Relaxed structures: FrLiHgS2

Shear strain was applied to FrLiHgS2 between [110] and [001]. The strain is the decrease of the right angle between them, in hundredths of a radian. Only the atoms relaxed in the strained cells.

FrLiHgS2 (I-4m2), relaxed in r2SCAN+D3(BJ) (our DFT code):
{"group": "I-4m2", "cell": {"a": 4.261, "c": 14.36}, "sites": [["Fr", "2a", 0, 0, 0], ["Hg", "2d", 0, 0.5, 0.75], ["Li", "2c", 0, 0.5, 0.25], ["S", "4e", 0, 0, 0.3501]]}

FrLiHgS2 (I-4m2), relaxed in MS-B86bl (VASP):
{"group": "I-4m2", "cell": {"a": 4.337, "c": 14.76}, "sites": [["Fr", "2a", 0, 0, 0], ["Hg", "2d", 0, 0.5, 0.75], ["Li", "2c", 0, 0.5, 0.25], ["S", "4e", 0, 0, 0.3468]]}

FrLiHgS2 (I-4m2), +0.75% shear strain between [110] and [001], relaxed in r2SCAN (our DFT code):
{"group": "C2", "cell": {"a": 6.077, "b": 6.077, "c": 7.84, "beta": 112.37}, "sites": [["Fr", "2a", 0, 0.0001, 0], ["Hg", "2b", 0, 0.2495, 0.5], ["Li", "2b", 0, 0.7499, 0.5], ["S", "4c", 0.1523, 0.5003, 0.3027]]}

FrLiHgS2 (I-4m2), +0.75% shear strain between [110] and [001], relaxed in PBEsol (our DFT code):
{"group": "C2", "cell": {"a": 5.988, "b": 5.988, "c": 7.693, "beta": 112.48}, "sites": [["Fr", "2a", 0, 0.0001, 0], ["Hg", "2b", 0, 0.2495, 0.5], ["Li", "2b", 0, 0.7499, 0.5], ["S", "4c", 0.1497, 0.5002, 0.2974]]}

FrLiHgS2 (I-4m2), +0.75% shear strain between [110] and [001], relaxed in MS-B86bl (VASP):
{"group": "C2", "cell": {"a": 6.134, "b": 6.134, "c": 7.984, "beta": 112.16}, "sites": [["Fr", "2a", 0, 0.0001, 0], ["Hg", "2b", 0, 0.2495, 0.5], ["Li", "2b", 0, 0.7497, 0.5], ["S", "4c", 0.1546, 0.5003, 0.3069]]}

FrLiHgS2 (I-4m2), +1.5% shear strain between [110] and [001], relaxed in r2SCAN (our DFT code):
{"group": "C2", "cell": {"a": 6.077, "b": 6.077, "c": 7.819, "beta": 112.01}, "sites": [["Fr", "2a", 0, 0.0002, 0], ["Hg", "2b", 0, 0.249, 0.5], ["Li", "2b", 0, 0.7498, 0.5], ["S", "4c", 0.1534, 0.5005, 0.3027]]}

FrLiHgS2 (I-4m2), +1.5% shear strain between [110] and [001], relaxed in MS-B86bl (VASP):
{"group": "C2", "cell": {"a": 6.134, "b": 6.134, "c": 7.963, "beta": 111.79}, "sites": [["Fr", "2a", 0, 0.0001, 0], ["Hg", "2b", 0, 0.2491, 0.5], ["Li", "2b", 0, 0.7498, 0.5], ["S", "4c", 0.1559, 0.5005, 0.307]]}

FrLiHgS2 (I-4m2), +2.25% shear strain between [110] and [001], relaxed in r2SCAN (our DFT code):
{"group": "C2", "cell": {"a": 6.077, "b": 6.077, "c": 7.798, "beta": 111.64}, "sites": [["Fr", "2a", 0, 0.0003, 0], ["Hg", "2b", 0, 0.2485, 0.5], ["Li", "2b", 0, 0.7497, 0.5], ["S", "4c", 0.1544, 0.5007, 0.3027]]}

FrLiHgS2 (I-4m2), +2.25% shear strain between [110] and [001], relaxed in PBEsol (our DFT code):
{"group": "C2", "cell": {"a": 5.989, "b": 5.988, "c": 7.651, "beta": 111.74}, "sites": [["Fr", "2a", 0, 0.0004, 0], ["Hg", "2b", 0, 0.2485, 0.5], ["Li", "2b", 0, 0.7496, 0.5], ["S", "4c", 0.1517, 0.5007, 0.2974]]}

FrLiHgS2 (I-4m2), +2.25% shear strain between [110] and [001], relaxed in r2SCAN+D3(BJ) (our DFT code):
{"group": "C2", "cell": {"a": 6.025, "b": 6.025, "c": 7.721, "beta": 111.67}, "sites": [["Fr", "2a", 0, 0.0004, 0], ["Hg", "2b", 0, 0.2484, 0.5], ["Li", "2b", 0, 0.7497, 0.5], ["S", "4c", 0.1527, 0.5008, 0.2998]]}

FrLiHgS2 (I-4m2), +2.25% shear strain between [110] and [001], relaxed in MS-B86bl (VASP):
{"group": "C2", "cell": {"a": 6.134, "b": 6.134, "c": 7.942, "beta": 111.42}, "sites": [["Fr", "2a", 0, 0.0001, 0], ["Hg", "2b", 0, 0.2486, 0.5], ["Li", "2b", 0, 0.7501, 0.5], ["S", "4c", 0.1569, 0.5006, 0.3069]]}
